Relaxed point defects in HfSiO4 (I41/amd)

Each is one defect in a periodic cell, named by the atoms that it adds and removes. Nearby atoms may have rearranged, and its site needn't be the most stable one. Unless it was free, the lattice is the bulk crystal's, which may come from another functional.

Hf in place of one O atom (Hf17O63Si16, charge -1, atomic moments summing to 0.7 μB), loosely relaxed in r2SCAN:
96
Lattice="6.582 -6.582 5.9715 6.582 6.582 5.9715 -6.582 -6.582 5.9715" pbc="T T T"
O 1.252 -1.747 2.637
O -1.266 -1.7 2.704
Si 0.02 -1.618 3.691
Hf 3.309 1.655 3.762
O 3.331 -2.872 4.147
O 3.286 -0.432 4.148
O -0.006 -2.831 4.796
O 0.038 -0.404 4.781
Hf -0.047 -4.909 5.203
Si 3.3 -1.652 5.22
O -4.512 -4.988 5.63
O -2.095 -4.936 5.644
O 2.001 -4.824 5.559
O 4.506 1.63 5.633
O 4.418 -5.003 5.699
O 2.079 1.645 5.686
O 4.501 -1.666 6.316
O 2.073 -1.636 6.276
Hf 6.729 4.832 6.604
Si -3.311 -4.936 6.723
Si 3.111 -4.873 6.72
Hf 6.594 -1.651 6.716
Hf 0.009 -1.633 6.685
Si 3.306 1.633 6.732
O -0.008 -6.142 7.124
O -0.017 -3.709 7.127
O 6.569 0.403 7.134
O 6.523 2.808 7.093
O 6.846 -3.613 7.166
Hf 5.082 -6.353 7.488
O 2.847 -6.18 7.702
O -3.316 -6.142 7.815
O -3.286 -3.702 7.776
O 3.15 -3.677 7.803
O 3.318 0.412 7.794
O 3.325 2.838 7.814
Hf -3.282 -8.221 8.212
Si -0.002 -4.929 8.208
Si 6.783 -4.917 8.177
Hf 3.305 -1.631 8.202
Si 6.554 1.624 8.196
Hf 3.204 -8.279 8.255
O 1.151 -8.274 8.633
O -1.248 -8.217 8.633
O 1.232 -1.654 8.576
O 5.386 -1.66 8.625
O -1.212 -1.624 8.602
O 7.833 -1.604 8.665
O 7.786 1.657 9.245
O -1.229 -4.952 9.272
O 1.189 -4.909 9.313
O 5.405 -4.836 9.313
O 5.354 1.642 9.296
O 7.868 -4.746 9.4
Si -0.047 -8.254 9.722
Hf 3.32 -4.932 9.672
Si 0.023 -1.655 9.654
Si 6.597 -1.629 9.712
Hf 3.266 1.642 9.704
Hf 9.854 1.648 9.678
O 3.272 -7.011 10.102
O 3.322 -2.859 10.114
O 9.941 -2.852 10.109
O 3.331 -0.428 10.101
O 9.843 -0.413 10.134
O 3.228 -9.461 10.161
O 0.01 -2.898 10.704
O 0.106 -0.455 10.731
O -0.061 -9.451 10.81
O -0.007 -7.016 10.772
O 6.564 -2.828 10.812
O 6.588 -0.402 10.78
Hf -0.016 -11.566 11.25
Si 3.287 -8.213 11.199
Hf 0.001 -4.964 11.175
Hf 6.59 -4.908 11.203
Si 3.364 -1.638 11.175
Si 9.869 -1.648 11.189
O 4.499 -4.956 11.602
O 2.064 -4.937 11.622
O 11.114 -1.591 12.241
O 2.088 -8.168 12.288
O 4.517 -8.209 12.255
O 8.649 -1.736 12.253
O 2.162 -1.624 12.259
O 4.552 -1.624 12.273
Si 3.291 -4.939 12.681
Hf 6.592 -1.638 12.701
O 6.566 -6.153 13.096
O 6.541 -3.721 13.117
O 3.294 -6.145 13.774
O 3.307 -3.716 13.754
Hf 3.297 -8.223 14.178
Si 6.569 -4.948 14.192
O 7.824 -4.955 15.214
O 5.359 -4.965 15.286

Hf in place of one O atom (Hf17O63Si16, charge -3, atomic moments summing to 0.7 μB), loosely relaxed in r2SCAN:
96
Lattice="6.582 -6.582 5.9715 6.582 6.582 5.9715 -6.582 -6.582 5.9715" pbc="T T T"
O 1.253 -1.769 2.608
O -1.382 -1.864 2.683
Si -0.062 -1.377 3.554
Hf 3.255 1.633 3.73
O 3.285 -0.451 4.138
O 3.345 -2.888 4.156
O -0.029 -2.707 4.747
O 0.016 -0.333 4.85
Hf -0.008 -4.785 5.18
Si 3.293 -1.661 5.218
O -4.497 -5.02 5.644
O -2.075 -4.916 5.639
O 2.053 -4.822 5.556
O 4.511 1.623 5.616
O 4.453 -5.085 5.672
O 2.095 1.653 5.674
O 4.491 -1.683 6.325
O 2.068 -1.6 6.259
Hf 6.815 4.748 6.536
Hf 0.004 -1.589 6.623
Si -3.288 -4.955 6.721
Si 3.184 -4.9 6.749
Si 3.322 1.624 6.721
Hf 6.575 -1.688 6.756
O -0.008 -6.107 7.111
O 0.006 -3.681 7.11
O 6.489 2.783 7.072
O 6.745 -3.676 7.168
O 6.523 0.369 7.175
Hf 5.022 -6.542 7.425
O 2.798 -6.255 7.64
O 3.051 -3.632 7.738
O -3.278 -6.169 7.795
O -3.295 -3.72 7.766
O 3.331 0.404 7.789
O 3.292 2.809 7.827
Hf -3.297 -8.25 8.206
Si 0.022 -4.907 8.209
Hf 3.289 -1.649 8.21
Si 6.548 1.623 8.189
Hf 3.149 -8.317 8.314
Si 6.453 -4.88 8.338
O 1.226 -1.601 8.54
O -1.271 -8.209 8.642
O -1.232 -1.63 8.614
O 7.82 -1.602 8.646
O 1.109 -8.271 8.657
O 5.391 -1.639 8.673
O -1.232 -4.931 9.247
O 7.79 1.697 9.234
O 1.213 -4.963 9.305
O 7.837 -4.854 9.341
O 5.355 1.68 9.296
Hf 3.562 -5.002 9.477
O 5.537 -4.239 9.617
Si 0.032 -1.653 9.624
Si -0.089 -8.261 9.742
Si 6.626 -1.57 9.743
Hf 3.281 1.626 9.708
Hf 9.863 1.623 9.691
O 3.192 -7.049 10.118
O 3.307 -2.853 10.069
O 9.869 -2.88 10.068
O 3.35 -0.423 10.108
O 9.818 -0.45 10.141
O 3.169 -9.499 10.205
O 0.087 -2.922 10.632
O 0.135 -0.462 10.712
O -0.073 -9.467 10.817
O -0.047 -7.039 10.801
O 6.607 -0.302 10.759
O 6.797 -2.68 10.921
Hf 0.038 -4.981 11.149
Si 3.415 -1.668 11.146
Si 3.246 -8.23 11.216
Si 9.898 -1.703 11.182
Hf 0.022 -11.583 11.282
Hf 6.599 -4.809 11.253
O 4.486 -5.022 11.621
O 1.967 -4.967 11.76
O 11.233 -1.735 12.078
O 4.612 -1.656 12.232
O 2.229 -1.642 12.247
O 2.055 -8.2 12.312
O 4.479 -8.214 12.266
O 8.735 -1.758 12.312
Si 3.271 -4.969 12.678
Hf 6.636 -1.571 12.71
O 6.562 -6.134 13.135
O 6.551 -3.693 13.155
O 3.296 -6.162 13.804
O 3.345 -3.738 13.757
Hf 3.288 -8.237 14.183
Si 6.572 -4.932 14.218
O 7.825 -4.945 15.242
O 5.363 -4.96 15.304

Si in place of one O atom (Hf16O63Si17, charge +2), loosely relaxed in r2SCAN:
96
Lattice="6.582 -6.582 5.9715 6.582 6.582 5.9715 -6.582 -6.582 5.9715" pbc="T T T"
O 1.165 -1.616 2.58
O -1.261 -1.355 2.682
Si 0.037 -1.563 3.737
Hf 3.263 1.644 3.723
O 3.28 -2.882 4.148
O 3.269 -0.443 4.143
O -0.049 -2.818 4.752
O 0.024 -0.355 4.808
Hf -0.028 -4.91 5.223
Si 3.286 -1.661 5.222
O -2.103 -4.924 5.635
O 4.5 1.618 5.625
O -4.544 -5.003 5.652
O 2.095 -4.973 5.665
O 4.574 -4.905 5.651
O 2.072 1.652 5.652
O 2.066 -1.67 6.289
O 4.502 -1.69 6.31
Hf 6.702 4.706 6.504
Si -3.316 -4.941 6.723
Si 3.327 -4.88 6.686
Hf 6.587 -1.67 6.728
Hf -0.014 -1.619 6.693
Si 3.293 1.606 6.71
O -0.013 -6.131 7.107
O 6.618 -3.782 7.097
O -0.002 -3.702 7.111
O 6.566 0.377 7.144
O 6.532 2.784 7.12
Si 5.469 -6.539 7.545
O 3.736 -6.22 7.658
O -3.316 -6.152 7.808
O 3.261 -3.777 7.845
O -3.312 -3.719 7.787
O 3.299 0.401 7.793
O 3.285 2.812 7.818
Hf 3.17 -8.371 8.224
Hf -3.292 -8.222 8.221
Si -0.003 -4.923 8.194
Hf 3.289 -1.651 8.199
Si 6.566 1.587 8.223
Si 6.441 -4.729 8.404
O -1.239 -8.217 8.622
O 1.185 -8.205 8.622
O 5.368 -1.698 8.644
O -1.227 -1.642 8.589
O 1.223 -1.635 8.566
O 7.795 -1.65 8.623
O 1.242 -5.007 9.246
O -1.216 -4.947 9.28
O 7.754 -4.86 9.34
O 5.348 1.642 9.293
O 7.779 1.645 9.305
O 5.303 -4.487 9.546
Si 0.01 -1.651 9.63
Si -0.037 -8.232 9.7
Si 6.594 -1.619 9.719
Hf 3.298 1.617 9.714
Hf 9.849 1.625 9.687
Hf 3.256 -4.86 9.848
O 3.282 -9.434 10.104
O 3.242 -6.988 10.07
O 9.845 -2.874 10.101
O 3.21 -2.83 10.136
O 3.324 -0.42 10.098
O 9.912 -0.438 10.162
O 0.04 -2.925 10.662
O 0.046 -0.455 10.731
O -0.001 -9.459 10.758
O -0.026 -7.038 10.793
O 6.565 -0.379 10.768
O 6.676 -2.778 10.861
Hf 0.033 -11.499 11.09
Si 3.275 -8.194 11.178
Hf -0.039 -5.012 11.169
Si 9.874 -1.685 11.204
Si 3.324 -1.611 11.189
Hf 6.576 -4.857 11.281
O 2.032 -4.923 11.636
O 4.466 -4.968 11.695
O 4.495 -8.184 12.248
O 2.06 -8.224 12.258
O 11.081 -1.844 12.289
O 2.114 -1.604 12.266
O 4.522 -1.641 12.272
O 8.673 -1.604 12.317
Si 3.237 -4.945 12.739
Hf 6.566 -1.604 12.678
O 6.581 -6.139 13.108
O 6.576 -3.689 13.13
O 3.222 -6.159 13.812
O 3.238 -3.712 13.788
Hf 3.281 -8.242 14.174
Si 6.572 -4.927 14.176
O 7.8 -4.922 15.246
O 5.355 -4.941 15.252

Si in place of one O atom (Hf16O63Si17, charge +4), loosely relaxed in r2SCAN:
96
Lattice="6.582 -6.582 5.9715 6.582 6.582 5.9715 -6.582 -6.582 5.9715" pbc="T T T"
O 1.158 -1.63 2.581
O -1.276 -1.321 2.733
Hf 3.348 1.626 3.729
Si 0.046 -1.639 3.753
O 3.241 -2.881 4.122
O 3.273 -0.448 4.142
O -0.053 -2.898 4.738
O 0.073 -0.466 4.869
Hf -0.023 -4.948 5.207
Si 3.275 -1.671 5.213
O 2.061 -4.982 5.649
O -2.093 -4.942 5.631
O 4.551 -4.859 5.645
O 4.535 1.623 5.636
O -4.555 -4.992 5.687
O 2.104 1.656 5.663
O 2.064 -1.691 6.304
O 4.501 -1.682 6.278
Hf 6.704 4.806 6.585
Si -3.302 -4.952 6.732
Si 3.291 -4.859 6.657
Hf 6.592 -1.558 6.667
Si 3.333 1.611 6.721
Hf -0.001 -1.675 6.752
O -0.005 -6.132 7.138
O 0.005 -3.719 7.102
O 6.62 0.467 7.084
O 6.625 -3.677 7.198
O 6.543 2.873 7.16
O 3.598 -6.21 7.672
Si 5.325 -6.384 7.813
O -3.229 -6.177 7.797
O 3.267 -3.769 7.838
O -3.307 -3.727 7.804
O 3.274 0.412 7.802
O 3.348 2.817 7.819
Hf 3.158 -8.395 8.234
Hf -3.289 -8.233 8.219
Si 0.002 -4.906 8.204
Hf 3.279 -1.63 8.178
Si 6.591 1.627 8.215
O 5.356 -1.489 8.536
O -1.226 -8.226 8.641
O 1.181 -8.215 8.643
O -1.204 -1.629 8.627
O 1.229 -1.63 8.622
O 7.816 -1.568 8.577
Si 6.702 -4.166 8.706
O 5.378 -5.177 9.037
O 7.856 -5.081 9.3
O 1.242 -4.969 9.258
O -1.184 -4.902 9.302
O 5.377 1.569 9.296
O 7.798 1.602 9.297
Si 6.566 -1.567 9.593
Si -0.034 -8.212 9.733
Si 0.017 -1.604 9.693
Hf 3.306 1.603 9.73
Hf 9.877 1.63 9.653
Hf 3.203 -4.891 9.78
O 3.302 -9.443 10.105
O 3.239 -6.997 10.069
O 6.488 -3.181 10.084
O 3.368 -2.862 10.099
O 9.863 -2.872 10.12
O 3.31 -0.437 10.114
O 9.906 -0.427 10.149
O 0.055 -2.859 10.748
O 0.005 -9.42 10.805
O -0.009 -6.983 10.774
O 0.027 -0.407 10.816
O 6.594 -0.596 10.858
Hf 0.025 -11.456 11.136
Si 3.296 -8.204 11.181
Hf -0.001 -4.942 11.19
Si 9.884 -1.664 11.208
Si 3.361 -1.649 11.183
Hf 6.676 -5.093 11.342
O 4.548 -4.958 11.553
O 2.098 -4.892 11.607
O 2.083 -8.214 12.256
O 4.526 -8.202 12.25
O 4.576 -1.702 12.255
O 8.646 -1.701 12.296
O 11.106 -1.7 12.321
O 2.136 -1.65 12.257
Si 3.339 -4.935 12.675
Hf 6.563 -1.561 12.801
O 6.606 -3.696 13.021
O 6.615 -6.141 13.147
O 3.322 -3.718 13.75
O 3.333 -6.149 13.756
Hf 3.316 -8.226 14.166
Si 6.601 -4.875 14.178
O 5.389 -4.881 15.254
O 7.813 -4.854 15.261

Si in place of one O atom (Hf16O63Si17, charge +6), loosely relaxed in r2SCAN:
96
Lattice="6.582 -6.582 5.9715 6.582 6.582 5.9715 -6.582 -6.582 5.9715" pbc="T T T"
O -1.095 -1.164 2.483
O 1.23 -1.669 2.589
Si 0.077 -1.558 3.723
Hf 3.329 1.63 3.742
O 3.335 -2.907 4.129
O 3.267 -0.453 4.138
O -0.105 -2.863 4.649
O 0.029 -0.434 4.877
Hf -0.017 -4.903 5.182
Si 3.28 -1.676 5.212
O 2.184 -4.89 5.523
O -2.05 -4.93 5.648
O 4.532 1.599 5.62
O -4.49 -4.993 5.665
O 2.107 1.697 5.676
O 4.785 -5.308 6.233
O 2.051 -1.676 6.29
O 4.499 -1.692 6.286
Hf 6.817 4.682 6.635
Si -3.259 -4.939 6.748
Si 3.2 -4.841 6.719
Hf 6.603 -1.582 6.684
Si 3.346 1.624 6.719
Hf 0.005 -1.639 6.783
O 0.075 -6.1 7.105
O 0.039 -3.692 7.081
O 6.621 0.438 7.067
O 6.741 -3.735 7.155
O 6.493 2.825 7.156
Si 4.838 -6.446 7.539
O -3.238 -6.177 7.792
O 3.191 -6.199 7.79
O -3.307 -3.73 7.841
O 3.205 -3.718 7.829
O 3.267 0.435 7.808
O 3.43 2.846 7.8
Hf -3.248 -8.218 8.218
Si 0.001 -4.882 8.188
Hf 3.282 -1.606 8.176
Si 6.557 1.571 8.203
Hf 3.061 -8.435 8.33
O 5.366 -1.503 8.519
O -1.229 -8.166 8.624
Si 6.652 -4.285 8.647
O 7.831 -1.605 8.59
O 1.144 -8.256 8.673
O 5.31 -5.288 8.72
O -1.192 -1.561 8.682
O 1.232 -1.571 8.67
O 7.812 -5.149 9.313
O -1.204 -4.914 9.269
O 1.208 -4.931 9.285
O 5.375 1.523 9.308
O 7.775 1.607 9.262
Hf 9.812 1.649 9.521
Si 6.564 -1.634 9.586
Si -0.08 -8.199 9.744
Hf 3.336 1.574 9.728
Hf 3.184 -4.896 9.76
Si 0.025 -1.551 9.755
O 6.408 -3.273 10.004
O 3.311 -9.474 10.134
O 3.324 -7.053 10.074
O 3.385 -2.871 10.084
O 3.33 -0.441 10.122
O 9.875 -0.359 10.132
O 9.963 -2.822 10.199
O -0.058 -9.412 10.807
O -0.003 -6.987 10.781
O 0.028 -2.845 10.78
O 6.617 -0.648 10.847
O 0.079 -0.391 10.964
Hf 0.145 -11.393 11.125
Si 3.328 -8.23 11.22
Hf -0.021 -4.968 11.155
Si 3.399 -1.667 11.169
Si 9.864 -1.562 11.215
Hf 6.694 -5.062 11.361
O 4.548 -4.963 11.488
O 2.091 -4.9 11.583
O 2.09 -8.225 12.256
O 4.538 -8.241 12.304
O 2.178 -1.697 12.256
O 4.595 -1.696 12.256
O 8.668 -1.726 12.321
O 11.114 -1.287 12.393
Si 3.354 -4.942 12.618
Hf 6.567 -1.538 12.783
O 6.562 -3.679 13.054
O 6.587 -6.111 13.173
O 3.339 -6.147 13.711
O 3.339 -3.727 13.706
Hf 3.329 -8.231 14.189
Si 6.561 -4.855 14.213
O 7.817 -4.817 15.26
O 5.383 -4.895 15.359

Si in place of one O atom (Hf16O63Si17, charge -2), loosely relaxed in r2SCAN:
96
Lattice="6.582 -6.582 5.9715 6.582 6.582 5.9715 -6.582 -6.582 5.9715" pbc="T T T"
O 1.187 -1.617 2.592
O -1.235 -2.155 2.779
Si -0.007 -1.696 3.707
Hf 3.252 1.652 3.714
O 3.19 -2.779 4.057
O 3.306 -0.396 4.142
O -0.055 -0.428 4.746
O 0.151 -2.858 4.864
Si 3.306 -1.631 5.202
Hf 0.076 -4.93 5.26
O 4.442 -4.501 5.418
O -4.535 -4.98 5.64
O 2.158 -5.013 5.639
O -2.068 -4.919 5.647
O 2.084 1.647 5.642
O 4.506 1.648 5.63
O 2.113 -1.62 6.3
O 4.538 -1.646 6.267
Hf 6.633 4.766 6.634
Si 3.481 -5.041 6.741
Si -3.308 -4.931 6.699
Hf 0.037 -1.652 6.683
Hf 6.615 -1.648 6.699
Si 3.298 1.647 6.725
O 0.029 -3.724 7.137
O 6.575 0.383 7.145
O 6.621 2.757 7.096
Si 5.481 -6.286 7.243
O -0.013 -6.146 7.15
O 6.71 -3.623 7.163
O -3.31 -6.143 7.79
O -3.313 -3.708 7.768
O 3.366 -3.738 7.802
O 3.331 0.409 7.78
O 3.252 2.839 7.825
O 2.803 -6.091 7.919
Hf -3.297 -8.213 8.197
Hf 3.408 -8.164 8.192
Si -0.001 -4.929 8.227
Hf 3.33 -1.682 8.194
Si 6.576 1.593 8.229
Si 6.461 -4.747 8.335
O -1.205 -8.233 8.627
O 1.242 -8.249 8.606
O -1.188 -1.671 8.598
O 1.252 -1.674 8.572
O 7.834 -1.58 8.643
O 5.397 -1.649 8.655
O -1.252 -4.942 9.269
O 7.772 -4.873 9.33
O 5.371 1.605 9.306
O 7.796 1.64 9.3
O 1.154 -4.854 9.362
O 5.361 -4.455 9.54
Si 0.034 -8.236 9.683
Hf 3.259 -4.923 9.698
Si 0.045 -1.669 9.657
Si 6.626 -1.612 9.726
Hf 3.293 1.659 9.699
Hf 9.873 1.69 9.726
O 9.818 -2.867 10.049
O 3.415 -7.012 10.116
O 3.237 -2.848 10.124
O 3.327 -0.424 10.104
O 3.219 -9.458 10.152
O 9.993 -0.437 10.151
O 0.037 -2.903 10.722
O 0.083 -0.459 10.717
O 0.05 -9.428 10.777
O 0.024 -7.005 10.75
O 6.599 -0.39 10.797
O 6.721 -2.78 10.858
Hf -0.06 -11.519 11.159
Si 3.321 -8.229 11.192
Hf -0.011 -4.966 11.185
Hf 6.571 -4.892 11.215
Si 9.902 -1.7 11.175
Si 3.326 -1.629 11.186
O 2.078 -4.976 11.609
O 4.515 -4.977 11.683
O 11.106 -2.005 12.199
O 4.538 -8.263 12.27
O 2.106 -8.158 12.271
O 2.113 -1.625 12.265
O 4.544 -1.646 12.263
O 8.711 -1.601 12.271
Si 3.278 -4.956 12.709
Hf 6.646 -1.628 12.702
O 6.618 -6.172 13.077
O 6.599 -3.725 13.106
O 3.273 -6.161 13.793
O 3.261 -3.711 13.752
Hf 3.312 -8.22 14.176
Si 6.609 -4.962 14.161
O 5.374 -4.972 15.204
O 7.819 -4.979 15.231

Si in place of one O atom (Hf16O63Si17, charge -4), loosely relaxed in r2SCAN:
96
Lattice="6.582 -6.582 5.9715 6.582 6.582 5.9715 -6.582 -6.582 5.9715" pbc="T T T"
O 1.196 -1.656 2.623
O -1.26 -2.107 2.772
Si -0.03 -1.689 3.704
Hf 3.255 1.725 3.77
O 3.203 -2.768 4.064
O 3.284 -0.372 4.168
O -0.043 -0.425 4.752
O 0.1 -2.852 4.867
Si 3.295 -1.617 5.206
Hf 0.029 -4.933 5.26
O 4.389 -4.591 5.41
O 2.072 -5.014 5.615
O -4.582 -5.041 5.686
O -2.09 -4.976 5.681
O 2.086 1.68 5.675
O 4.503 1.656 5.65
O 4.59 4.473 6.183
O 4.527 -1.658 6.268
O 2.095 -1.642 6.294
Si 3.397 -5.241 6.704
Si -3.341 -4.943 6.718
Hf 6.611 -1.658 6.701
Hf 0.012 -1.647 6.688
Hf 6.601 4.758 6.655
Si 3.301 1.668 6.764
O -0.002 -3.718 7.14
O 6.623 2.74 7.105
O -0.053 -6.141 7.168
O 6.703 -3.637 7.175
O 6.551 0.369 7.158
Si 5.434 -6.273 7.271
O -3.332 -6.133 7.831
O 3.362 -3.792 7.753
O -3.327 -3.7 7.773
O 3.322 0.388 7.768
O 3.267 2.848 7.866
Hf 3.447 -7.932 7.972
O 2.581 -6.02 8
Hf -3.31 -8.193 8.199
Si -0.023 -4.918 8.237
Hf 3.319 -1.732 8.182
Si 6.552 1.584 8.233
Si 6.498 -4.789 8.347
O 1.224 -8.255 8.6
O -1.229 -8.232 8.645
O -1.183 -1.671 8.601
O 1.243 -1.679 8.574
O 5.381 -1.662 8.648
O 7.809 -1.595 8.651
O -1.276 -4.92 9.278
O 5.356 1.603 9.318
O 7.772 1.643 9.293
O 1.105 -4.792 9.389
O 7.797 -4.803 9.375
O 5.392 -4.483 9.546
Hf 3.277 -4.952 9.622
Si 0.031 -8.231 9.682
Si 0.043 -1.664 9.667
Si 6.598 -1.619 9.73
Hf 3.266 1.675 9.707
Hf 9.844 1.703 9.703
O 3.394 -7.039 10.103
O 3.245 -2.856 10.11
O 9.847 -2.781 10.077
O 3.313 -0.434 10.099
O 9.963 -0.402 10.057
O 3.209 -9.58 10.338
O 0.014 -6.997 10.747
O 0.063 -2.89 10.73
O 0.054 -0.446 10.712
O 0.024 -9.416 10.789
O 6.576 -0.392 10.791
O 6.648 -2.778 10.865
Hf -0.113 -11.519 11.179
Si 3.306 -8.242 11.186
Hf -0.009 -4.952 11.19
Hf 6.57 -4.878 11.237
Si 3.31 -1.637 11.179
Si 9.937 -1.542 11.239
O 2.071 -4.979 11.606
O 4.534 -4.975 11.704
O 8.631 -1.717 12.219
O 4.524 -8.218 12.283
O 2.09 -8.13 12.281
O 2.101 -1.626 12.266
O 4.521 -1.645 12.269
Si 3.274 -4.945 12.691
Hf 6.635 -1.633 12.721
O 6.621 -6.175 13.092
O 6.58 -3.729 13.115
O 3.248 -3.7 13.742
O 3.253 -6.144 13.778
Hf 3.3 -8.206 14.196
Si 6.601 -4.961 14.172
O 5.353 -4.956 15.193
O 7.809 -4.981 15.233

Si in place of one O atom (Hf16O63Si17, charge +3, atomic moments summing to 0.7 μB), loosely relaxed in r2SCAN:
96
Lattice="6.582 -6.582 5.9715 6.582 6.582 5.9715 -6.582 -6.582 5.9715" pbc="T T T"
O 1.178 -1.644 2.592
O -1.27 -1.349 2.591
Si -0.009 -1.561 3.703
Hf 3.263 1.641 3.73
O 3.271 -0.457 4.137
O 3.339 -2.914 4.176
O -0.088 -2.821 4.722
O -0.011 -0.377 4.802
Hf -0.032 -4.906 5.214
Si 3.287 -1.667 5.227
O -4.512 -4.993 5.647
O -2.085 -4.918 5.642
O 2.147 -4.935 5.607
O 4.49 1.612 5.617
O 2.059 1.664 5.636
O 4.689 -5.264 5.933
O 2.059 -1.665 6.285
O 4.498 -1.679 6.32
Hf 6.818 4.698 6.572
Si -3.29 -4.936 6.734
Si 3.273 -4.896 6.73
Hf 6.583 -1.666 6.75
Hf -0.011 -1.613 6.703
Si 3.28 1.628 6.7
O 0.027 -6.127 7.101
O 6.644 -3.813 7.075
O 0.009 -3.699 7.103
O 6.567 0.383 7.135
O 6.486 2.796 7.121
Si 5.194 -6.563 7.266
O -3.296 -6.156 7.804
O 3.53 -6.202 7.799
O -3.306 -3.723 7.817
O 3.253 -3.741 7.821
O 3.274 0.431 7.794
O 3.332 2.858 7.783
Hf -3.264 -8.208 8.225
Si -0.001 -4.918 8.191
Hf 3.288 -1.632 8.199
Si 6.541 1.586 8.212
Hf 3.126 -8.362 8.311
Si 6.461 -4.859 8.303
O -1.238 -8.201 8.618
O 1.166 -8.217 8.643
O 5.376 -1.691 8.635
O 7.808 -1.669 8.626
O -1.218 -1.604 8.635
O 1.225 -1.614 8.595
O 1.234 -4.983 9.253
O 7.751 -4.974 9.279
O -1.217 -4.943 9.275
O 5.34 1.619 9.296
O 7.764 1.664 9.278
O 5.31 -4.665 9.441
Hf 9.801 1.633 9.607
Si -0.059 -8.214 9.713
Si 0.021 -1.617 9.676
Si 6.6 -1.635 9.713
Hf 3.308 1.608 9.707
Hf 3.254 -4.88 9.821
O 3.275 -9.451 10.129
O 3.239 -7.014 10.122
O 3.266 -2.84 10.122
O 3.336 -0.419 10.099
O 9.847 -0.401 10.117
O 9.925 -2.848 10.171
O 0.038 -2.89 10.715
O -0.039 -9.444 10.769
O -0.024 -7.027 10.802
O 6.652 -2.817 10.831
O 0.094 -0.427 10.807
O 6.6 -0.394 10.768
Hf 0.1 -11.451 11.087
Si 3.274 -8.219 11.22
Hf -0.046 -5 11.16
Hf 6.564 -4.886 11.247
Si 3.374 -1.623 11.174
Si 9.864 -1.601 11.198
O 2.024 -4.901 11.625
O 4.464 -4.941 11.656
O 2.053 -8.254 12.281
O 4.493 -8.214 12.287
O 2.171 -1.619 12.269
O 4.556 -1.634 12.268
O 8.704 -1.625 12.336
O 11.14 -1.437 12.287
Si 3.24 -4.932 12.705
Hf 6.579 -1.616 12.668
O 6.554 -6.131 13.11
O 6.547 -3.689 13.126
O 3.228 -6.151 13.773
O 3.242 -3.709 13.776
Hf 3.293 -8.239 14.183
Si 6.544 -4.918 14.181
O 7.797 -4.889 15.236
O 5.348 -4.937 15.305

Si in place of one O atom (Hf16O63Si17, charge +1, atomic moments summing to 0.6 μB), loosely relaxed in r2SCAN:
96
Lattice="6.582 -6.582 5.9715 6.582 6.582 5.9715 -6.582 -6.582 5.9715" pbc="T T T"
O 1.171 -1.692 2.602
O -1.308 -1.501 2.71
Si -0.003 -1.597 3.718
Hf 3.266 1.657 3.732
O 3.237 -2.845 4.121
O 3.271 -0.422 4.151
O -0.044 -2.829 4.783
O 0.025 -0.376 4.788
Hf -0.038 -4.916 5.238
Si 3.279 -1.648 5.219
O 4.468 -4.719 5.542
O -2.123 -4.929 5.643
O 4.5 1.622 5.632
O -4.57 -5 5.668
O 2.055 -4.996 5.695
O 2.076 1.655 5.662
O 2.067 -1.665 6.294
O 4.496 -1.681 6.304
Hf 6.716 4.665 6.534
Si -3.339 -4.936 6.728
Si 3.326 -4.87 6.673
Hf 6.585 -1.663 6.72
Hf -0.013 -1.63 6.683
Si 3.295 1.609 6.72
O -0.037 -6.143 7.119
O -0.013 -3.713 7.123
O 6.655 -3.693 7.139
O 6.523 2.751 7.125
O 6.563 0.371 7.152
Si 5.599 -6.458 7.421
O 3.819 -6.203 7.603
O -3.333 -6.142 7.821
O -3.312 -3.709 7.786
O 3.302 0.397 7.792
O 3.279 2.81 7.827
O 3.252 -3.779 7.851
Hf 3.224 -8.356 8.207
Hf -3.305 -8.216 8.231
Si -0.003 -4.934 8.202
Hf 3.289 -1.651 8.198
Si 6.553 1.573 8.239
Si 6.483 -4.723 8.386
O -1.237 -8.228 8.63
O 1.197 -8.208 8.617
O -1.222 -1.655 8.584
O 1.224 -1.654 8.564
O 7.804 -1.621 8.641
O 5.366 -1.684 8.651
O 1.25 -5.017 9.241
O -1.214 -4.948 9.287
O 5.334 1.629 9.306
O 7.767 1.64 9.316
O 7.777 -4.812 9.363
O 5.319 -4.522 9.524
Si 0.012 -1.666 9.633
Si -0.023 -8.238 9.698
Si 6.593 -1.616 9.724
Hf 3.267 1.623 9.726
Hf 9.843 1.652 9.696
Hf 3.276 -4.864 9.827
O 3.25 -9.435 10.116
O 3.241 -6.979 10.064
O 9.843 -2.859 10.093
O 3.23 -2.832 10.143
O 3.316 -0.423 10.102
O 9.933 -0.421 10.169
O 0.048 -2.946 10.655
O 0.049 -0.475 10.723
O 0.004 -9.448 10.771
O -0.02 -7.03 10.781
O 6.56 -0.384 10.781
O 6.662 -2.781 10.864
Hf -0.042 -11.514 11.136
Si 3.269 -8.186 11.172
Hf -0.036 -5.013 11.173
Si 9.889 -1.675 11.202
Si 3.33 -1.611 11.195
Hf 6.582 -4.874 11.267
O 2.04 -4.922 11.631
O 4.47 -4.962 11.687
O 4.492 -8.178 12.241
O 2.064 -8.197 12.264
O 11.095 -1.878 12.267
O 2.124 -1.609 12.274
O 4.527 -1.635 12.279
O 8.685 -1.594 12.31
Si 3.243 -4.943 12.735
Hf 6.578 -1.615 12.688
O 6.581 -6.149 13.097
O 6.582 -3.707 13.127
O 3.225 -6.153 13.809
O 3.245 -3.711 13.784
Hf 3.282 -8.23 14.177
Si 6.577 -4.945 14.181
O 5.348 -4.954 15.237
O 7.8 -4.952 15.245
